Relaxed structures from a DFT study of a Si dangling bond (backed by three Si) near the interface of ZrO2/SiO2 on Si(001)

They can include metastable forms and reference structures, such as a clean host or a free molecule. Learned potentials proposed many of the starting structures, and made any amorphous part.

A periodic cell (H7O260Si244Zr66, net moment 1 μB), relaxed in HSE06:
577
Lattice="10.8885 10.8885 0 -10.8885 10.8885 0 1.0815 -0.3679 38.1182" pbc="T T T"
O -2.564 8.104 0.234
O -8.029 13.604 0.173
O 2.858 13.606 0.173
O -2.562 18.991 0.234
Si -1.423 9.258 0.29
Si -6.852 14.728 0.303
Si 4.036 14.728 0.303
Si -1.422 20.147 0.29
Si 1.6 1.717 0.433
Si 2.008 7.043 0.391
Si 1.6 12.606 0.433
Si 2.008 17.932 0.391
Si -3.683 6.965 0.518
Si -6.781 9.38 0.454
Si 4.107 9.38 0.454
Si -3.683 17.853 0.518
Si -1.708 3.565 0.643
Si -3.379 12.675 0.595
Si 7.509 12.676 0.595
Si -1.708 14.453 0.643
Si 0.247 8.137 1.569
Si -8.059 10.934 1.645
Si 2.829 10.934 1.645
Si 0.248 19.026 1.569
Si 3.028 5.449 1.734
Si -2.407 10.895 1.738
Si 8.481 10.895 1.738
Si -5.215 13.659 1.681
Si 5.674 13.659 1.681
Si 3.028 16.338 1.735
Si -2.578 5.377 1.825
Si -5.251 8.183 1.772
Si 5.637 8.182 1.771
Si -2.578 16.265 1.825
Si 0.106 2.749 1.873
Si 0.106 13.638 1.873
Si -1.1 6.785 3.019
Si -9.36 9.525 3.022
Si 1.528 9.525 3.022
Si -6.616 12.259 3.002
Si 4.272 12.259 3.001
Si -1.1 17.674 3.019
Si 1.561 4.148 3.087
Si -6.548 6.79 3.147
Si 4.34 6.79 3.147
Si -3.854 9.562 3.072
Si 7.034 9.562 3.071
Si 1.561 15.037 3.087
Si -1.104 1.284 3.212
Si -3.965 4.099 3.18
Si -1.104 12.172 3.213
Si -3.965 14.987 3.18
Si -7.976 8.182 4.408
Si -2.482 8.156 4.394
Si 2.911 8.181 4.407
Si -5.258 10.908 4.408
Si 5.63 10.908 4.406
Si -7.96 13.62 4.401
Si 2.929 13.621 4.4
Si -2.482 19.045 4.394
Si -2.539 2.7 4.457
Si 0.214 5.479 4.461
Si -10.633 10.827 4.518
Si 0.255 10.827 4.518
Si -2.539 13.588 4.458
Si 0.214 16.367 4.461
Si -5.247 5.458 4.558
Si -5.247 16.346 4.558
Si -1.157 4.084 5.794
Si 4.251 4.073 5.827
Si -3.833 6.827 5.826
Si 1.567 6.836 5.802
Si -6.604 9.535 5.784
Si -1.153 9.489 5.819
Si 4.284 9.535 5.782
Si -3.907 12.244 5.803
Si 6.981 12.244 5.801
Si -9.283 12.252 5.809
Si 1.605 12.252 5.808
Si -1.156 14.972 5.794
Si 4.251 14.962 5.827
Si -3.832 17.715 5.825
Si 1.567 17.725 5.802
Si -1.152 20.378 5.819
Si -2.527 10.878 7.138
Si 8.361 10.878 7.136
Si 0.212 2.721 7.154
Si -2.497 5.441 7.187
Si 2.908 5.465 7.159
Si 0.206 8.15 7.189
Si -5.228 8.184 7.161
Si 5.66 8.184 7.159
Si -7.938 10.899 7.184
Si 2.951 10.898 7.182
Si -5.252 13.609 7.164
Si 0.213 13.609 7.154
Si 5.637 13.61 7.163
Si -2.497 16.33 7.186
Si 2.909 16.355 7.16
Si 0.207 19.039 7.189
Si -1.176 1.356 8.496
Si -3.89 4.075 8.521
Si 1.558 4.108 8.514
Si -6.595 6.805 8.516
Si 4.293 6.804 8.513
Si -9.318 9.522 8.523
Si -3.863 9.54 8.527
Si 1.571 9.522 8.521
Si 7.024 9.54 8.524
Si -1.173 12.244 8.498
Si -6.576 12.26 8.549
Si 4.312 12.26 8.547
Si -3.89 14.964 8.521
Si 1.559 14.997 8.514
Si -1.147 6.8 8.561
Si -1.146 17.688 8.56
Si 2.949 2.777 9.863
Si -5.242 5.44 9.886
Si 0.208 5.435 9.911
Si 5.646 5.44 9.885
Si -7.935 8.178 9.887
Si -2.525 8.17 9.905
Si 2.951 8.175 9.883
Si 8.362 8.17 9.901
Si -5.197 10.905 9.897
Si 0.169 10.863 9.851
Si 5.692 10.905 9.895
Si 11.053 10.862 9.85
Si -2.54 13.591 9.879
Si 8.347 13.59 9.88
Si 2.951 13.666 9.862
Si 0.209 16.324 9.911
Si 1.553 1.374 11.097
Si 1.559 12.262 11.098
Si -1.206 4.08 11.223
Si -3.905 6.81 11.248
Si 1.584 6.814 11.243
Si 6.985 6.809 11.245
Si -6.534 9.531 11.233
Si 4.354 9.527 11.225
Si -1.204 14.968 11.223
Si 1.585 17.704 11.244
Si 4.312 4.101 11.296
Si -1.181 9.532 11.288
Si 9.7 9.533 11.286
Si -3.862 12.242 11.312
Si 7.025 12.242 11.313
Si 4.314 14.988 11.295
Si -7.928 10.97 12.431
Si 2.966 10.969 12.428
Si 0.17 2.65 12.461
Si 0.173 13.538 12.461
Si -2.554 5.459 12.602
Si 2.964 5.512 12.635
Si 0.219 8.168 12.604
Si -2.553 16.347 12.601
Si 2.965 16.398 12.634
Si 0.213 19.056 12.6
Si -5.211 8.179 12.673
Si 5.681 8.173 12.662
Si -2.553 10.848 12.72
Si 8.329 10.844 12.724
Si -5.21 13.617 12.682
Si 5.675 13.615 12.686
Si 1.529 4.038 13.735
Si 1.53 14.927 13.736
Si -9.233 9.6 13.766
Si 1.667 9.6 13.769
Si -1.16 6.812 13.957
Si -6.61 12.208 13.952
Si -1.104 12.208 13.957
Si 4.275 12.2 13.955
Si 9.781 12.208 13.956
Si -1.162 17.702 13.957
Si -6.637 6.911 14.084
Si 4.252 6.916 14.082
Si -3.878 15.008 14.055
Si 7.01 15.007 14.055
Si -3.865 9.474 14.179
Si 7.004 9.473 14.179
Si 2.619 2.518 15.101
Si 0.042 5.174 15.093
Si 2.619 13.406 15.1
Si 0.041 16.065 15.092
Si 0.558 0.183 15.188
Si -2.169 2.963 15.222
Si -7.625 8.763 15.236
Si 3.278 8.775 15.245
Si -5.812 10.367 15.175
Si 0.562 11.069 15.189
Si -2.168 13.852 15.221
Si 5.097 10.399 15.254
Si -5.032 5.763 15.354
Si 5.854 5.762 15.352
Si -2.64 7.84 15.504
Si 8.242 7.842 15.501
O 1.562 1.39 15.624
O 1.562 12.279 15.628
O -1.053 4.08 15.693
O -1.053 14.97 15.691
O -3.822 6.762 15.797
O 7.062 6.763 15.797
H 0.823 5.796 16.183
H 0.822 16.689 16.181
O 3.036 3.325 16.447
O 3.039 14.213 16.446
O 0.321 10.249 16.59
O -2.718 13.091 16.559
O 8.17 13.091 16.56
O 0.319 21.142 16.592
O 2.499 8.662 16.715
H 5.376 10.827 16.654
O 2.494 19.55 16.71
O 5.135 5.396 16.767
O 5.136 16.288 16.768
O -1.974 8.095 16.992
O -1.978 18.985 16.989
Si 1.295 9.371 17.564
Si 1.293 20.261 17.563
Si 2.581 3.391 17.997
O -0.843 5.936 18.046
Si 2.581 14.282 17.995
O -4.413 14.433 17.963
O 6.476 14.435 17.963
O -0.846 16.826 18.044
O 1.069 4.005 18.128
Si -3.02 13.616 18.058
Si 7.868 13.617 18.059
O 1.069 14.896 18.125
Si 5.317 4.647 18.177
Si -1.092 7.524 18.241
Si 5.318 15.537 18.178
Si -1.096 18.414 18.238
O 0.346 8.262 18.255
O 0.342 19.151 18.252
O -1.662 3.5 18.531
O -1.662 14.389 18.529
O -8.244 12.802 18.619
O 2.644 12.805 18.618
O 3.826 4.209 18.668
Si -0.386 4.516 18.694
O -8.915 10.271 18.722
O 1.973 10.273 18.723
O 3.826 15.099 18.667
Si -0.386 15.406 18.692
O -3.396 12.406 19.034
O 7.491 12.407 19.035
O -4.955 5.572 19.358
O 5.933 5.57 19.357
Si -8.833 11.651 19.567
Si 2.055 11.654 19.567
O -1.856 7.774 19.678
O -1.858 18.663 19.675
O 0.551 1.245 19.958
O 0.552 12.136 19.958
O -4.244 10.116 20.052
O 6.644 10.116 20.052
O -0.178 4.745 20.271
Si -3.357 11.462 20.33
Si 7.531 11.461 20.33
O -0.178 15.635 20.268
O -1.773 11.146 20.548
O 9.115 11.145 20.546
Si -4.518 5.208 20.877
O -7.957 11.485 20.91
O 2.932 11.487 20.909
Si -4.518 16.097 20.876
Si -0.5 1.029 21.14
Si -0.499 11.919 21.141
O -3.072 4.564 21.158
O -3.071 15.453 21.157
Si -1.688 8.01 21.279
Si -1.688 18.899 21.277
Zr -4.914 8.826 21.37
Zr 5.974 8.826 21.37
O -5.608 15.063 21.518
O 5.28 15.062 21.519
O -4.537 6.676 21.581
O 6.352 6.676 21.579
O -0.517 8.962 21.672
O -3.829 12.129 21.716
O 7.059 12.128 21.716
O -0.516 19.85 21.669
O 3.254 5.777 21.767
O 3.255 16.665 21.768
Zr -1.173 4.477 21.89
Zr -1.172 15.367 21.888
O -0.857 2.418 21.959
O 4.135 8.249 21.973
O -6.753 8.25 21.976
O -0.856 13.308 21.96
O -1.569 6.604 22.132
O -3.038 8.587 22.08
O 7.851 8.587 22.079
O -1.569 17.492 22.129
O 2.854 3.169 22.241
O 2.853 14.057 22.241
Si 3.894 4.384 22.285
O 1.547 7.696 22.261
Si 3.894 15.273 22.285
O 1.547 18.584 22.261
O 0.163 0.292 22.425
O 0.166 11.182 22.425
Si 3.017 7.199 22.479
Si 3.016 18.088 22.48
O -5.506 10.294 22.665
O 5.383 10.294 22.665
Zr -7.752 11.935 22.828
Zr 3.137 11.936 22.827
O 0.391 4.811 23.236
Zr 0.69 9.239 23.217
O 0.391 15.7 23.235
Zr 0.69 20.127 23.216
Zr -3.312 6.65 23.406
O -8.303 9.976 23.372
O 2.586 9.977 23.371
Zr -3.312 17.539 23.405
Zr -4.31 11.766 23.614
Zr 6.579 11.766 23.615
O -6.013 12.837 23.675
O 4.875 12.836 23.676
O 1.604 1.831 23.82
O 1.605 12.72 23.822
O 3.857 4.606 23.938
O -4.422 5.037 23.943
O 3.857 15.494 23.938
O -4.421 15.926 23.942
O -2.036 4.892 24.022
O -2.036 15.781 24.021
Zr -0.455 1.557 24.054
O 3.345 7.221 24.145
O -5.006 7.632 24.146
O 5.883 7.632 24.144
Zr -0.455 12.446 24.054
O -2.476 12.904 24.098
O 8.412 12.904 24.098
O 3.345 18.109 24.145
Zr -6.453 9.22 24.236
Zr 4.436 9.221 24.237
Zr 1.851 3.843 24.255
Zr 1.851 14.732 24.255
Zr -0.467 6.042 24.829
O 0.571 7.85 24.783
Zr -0.467 16.93 24.829
O 0.571 18.738 24.782
O -2.169 7.46 24.874
O -0.248 10.638 24.851
O 10.64 10.637 24.851
O -2.169 18.348 24.873
O -4.656 10.176 24.988
O 6.233 10.176 24.989
Zr 5.032 5.948 25.104
Zr -3.378 14.527 25.144
Zr 7.51 14.527 25.145
Zr 5.032 16.836 25.105
O -7.175 11.213 25.197
O 3.715 11.212 25.199
O 0.114 3.084 25.358
O 0.114 13.973 25.358
O 1.375 5.495 25.557
O -4.313 12.592 25.625
O 6.575 12.592 25.626
O 1.375 16.384 25.557
Zr -6.354 13.095 25.824
Zr 4.534 13.095 25.825
O 2.713 3.033 25.995
O 2.713 13.922 25.996
Zr 2.139 7.325 26.139
O -7.18 8.774 26.141
O 3.709 8.773 26.142
O -5.299 14.917 26.058
O 5.59 14.917 26.059
Zr 2.139 18.213 26.139
O -4.189 6.287 26.456
O 6.7 6.287 26.455
O 3.752 6.039 26.638
O -2.283 9.779 26.632
O 8.605 9.779 26.632
O 3.752 16.928 26.639
O -1.106 6.017 26.707
O -1.107 16.906 26.707
Zr -2.585 7.597 26.886
Zr 8.304 7.597 26.886
Zr -0.365 10.435 26.918
Zr 10.523 10.435 26.918
Zr -4.077 10.667 26.868
Zr 6.811 10.667 26.868
O 1.476 0.795 27.005
O -2.897 3.763 27.043
O 1.287 9.141 27.012
Zr -7.857 10.476 27.039
Zr 3.032 10.475 27.04
O 1.477 11.684 27.005
O -2.897 14.652 27.042
O 1.286 20.029 27.012
O -0.951 1.475 27.17
O -0.95 12.364 27.17
Zr 0.942 2.739 27.262
Zr 0.942 13.627 27.262
O -6.172 11.794 27.466
O 4.716 11.794 27.467
O -4.392 8.849 27.699
O 6.497 8.849 27.7
Zr -4.383 4.925 28.023
Zr -4.383 15.814 28.021
O -0.907 7.956 28.136
O -0.907 18.845 28.136
O 1.895 6.88 28.191
O 1.895 17.769 28.191
O -0.494 3.939 28.33
O -3.622 12.041 28.305
O 7.267 12.041 28.306
O -0.494 14.828 28.33
O 2.256 3.771 28.453
Zr -1.995 13.391 28.545
Zr 8.894 13.391 28.545
O 2.256 14.66 28.453
Zr 3.363 5.479 28.639
O -5.971 14.572 28.602
O 4.918 14.572 28.603
Zr 3.363 16.368 28.64
O -2.855 6.195 28.676
O -2.855 17.084 28.675
Zr -0.924 5.889 28.88
Zr -0.924 16.777 28.88
O -5.68 6.407 28.987
O 5.209 6.406 28.987
O -8.087 9.693 29.021
O 2.801 9.692 29.022
O -0.261 10.348 29.018
O 10.627 10.348 29.018
Zr 0.837 8.53 29.129
Zr 0.837 19.419 29.129
Zr -5.281 12.779 29.351
Zr 5.608 12.779 29.351
O 0.89 1.891 29.532
Zr -5.102 8.341 29.544
Zr 5.786 8.34 29.544
O 0.891 12.78 29.531
O -3.585 14.359 29.562
O 7.304 14.358 29.563
O -5.477 10.505 29.809
O 5.412 10.505 29.809
O -7.158 12.409 30.037
O 3.731 12.409 30.038
O 0.161 6.97 30.261
O 0.16 17.859 30.261
Zr 2.344 2.973 30.36
O -1.646 12.75 30.434
O 9.242 12.75 30.435
Zr 2.345 13.862 30.361
O 2.872 5.114 30.52
O 2.872 16.003 30.521
O -3.498 8.234 30.552
O 7.39 8.234 30.552
Zr -7.274 10.372 30.678
Zr 3.615 10.371 30.679
Zr -0.001 11.383 30.751
Zr 10.888 11.382 30.752
O -1.33 4.638 30.938
O -1.33 15.527 30.938
O 0.926 9.376 31.044
O 0.926 20.265 31.044
O -6.442 8.499 31.073
O 4.446 8.499 31.074
O -5.033 13.388 31.419
O 5.856 13.388 31.42
Zr -2.964 14.143 31.571
Zr 7.925 14.143 31.571
O 1.952 0.878 31.775
O 1.952 11.766 31.775
O 1.073 3.695 31.856
O 1.073 14.584 31.856
Si -3.171 8.429 32.121
Si 7.718 8.429 32.121
O 3.531 3.409 32.223
Si -0.295 4.506 32.158
O 3.531 14.298 32.223
Si -0.295 15.394 32.157
O -3.805 4.943 32.271
Zr 0.281 7.9 32.326
O -3.805 15.831 32.271
Zr 0.281 18.788 32.326
O 2.431 7.227 32.435
O -1.707 7.88 32.379
O 2.43 18.115 32.435
O -1.706 18.769 32.379
O -3.424 9.972 32.505
O 7.464 9.972 32.505
O -1.006 10.985 32.456
O 9.883 10.985 32.456
Zr 2.532 5.197 32.641
Zr 2.532 16.086 32.641
Si -6.051 13.497 32.688
Si 4.837 13.497 32.689
O 0.357 5.838 32.78
O -3.054 12.615 32.814
O 7.835 12.614 32.815
O 0.357 16.727 32.78
O -4.356 7.603 32.947
O 6.533 7.602 32.947
O -7.685 9.857 32.875
O 3.203 9.857 32.875
Si -2.471 11.149 33.111
Si 8.417 11.149 33.112
O -6.636 12.023 33.061
O 4.252 12.023 33.061
O 4.756 5.966 33.159
Zr -6.81 7.979 33.157
Zr 4.079 7.979 33.157
Si -8.145 11.382 33.162
Si 2.743 11.382 33.162
O 4.756 16.855 33.159
O -1.084 3.611 33.29
Si -4.488 5.956 33.291
Si 6.4 5.956 33.291
O -1.083 14.499 33.29
O -5.454 14.196 34.036
O 5.434 14.196 34.036
O 0.3 8.721 34.133
O 0.3 19.61 34.133
O 1.926 0.797 34.486
O 1.926 11.685 34.487
O 2.437 5.231 34.599
O 2.437 16.12 34.6
O -3.681 5.847 34.703
O -2.614 10.97 34.733
O 8.274 10.969 34.734
O -3.68 16.735 34.703
Si -0.881 3.446 34.942
Si -0.881 14.334 34.942
O 3.421 7.634 35.009
O 3.421 18.522 35.008
O 0.638 2.887 35.3
O 0.638 13.776 35.3
O -1.621 7.463 35.449
O -1.622 18.351 35.449
O 3.497 2.526 35.53
O -1.244 4.911 35.508
O -2.073 13.397 35.458
O 3.497 13.415 35.53
O 8.815 13.397 35.458
O -1.244 15.799 35.508
Si 1.968 1.945 35.64
Si 2.449 6.472 35.633
Si -0.132 8.141 35.567
Si 1.968 12.833 35.64
Si -5.768 13.676 35.564
Si 5.12 13.676 35.564
Si 2.449 17.361 35.633
Si -0.132 19.03 35.567
Si -2.394 6.059 35.681
O -4.67 12.463 35.705
O 6.218 12.463 35.705
Si -2.394 16.948 35.681
Si -3.059 12.139 35.754
Si 7.829 12.139 35.754
O 0.946 6.996 35.927
O 0.946 17.885 35.927
O -0.083 9.214 36.815
O -5.448 14.67 36.819
O 5.44 14.67 36.819
O -0.084 20.103 36.815
O 1.888 1.238 37.096
O 2.876 5.902 37.094
O 1.887 12.127 37.096
O 2.876 16.79 37.094
O -3.025 6 37.175
O -3.024 16.888 37.175
O -2.729 11.681 37.257
O 8.159 11.681 37.258
H -0.15 3.622 37.431
H -5.052 9.586 37.363
H 5.836 9.586 37.362
H -0.15 14.51 37.431
O -6.784 7.883 38.095
O 4.104 7.883 38.095
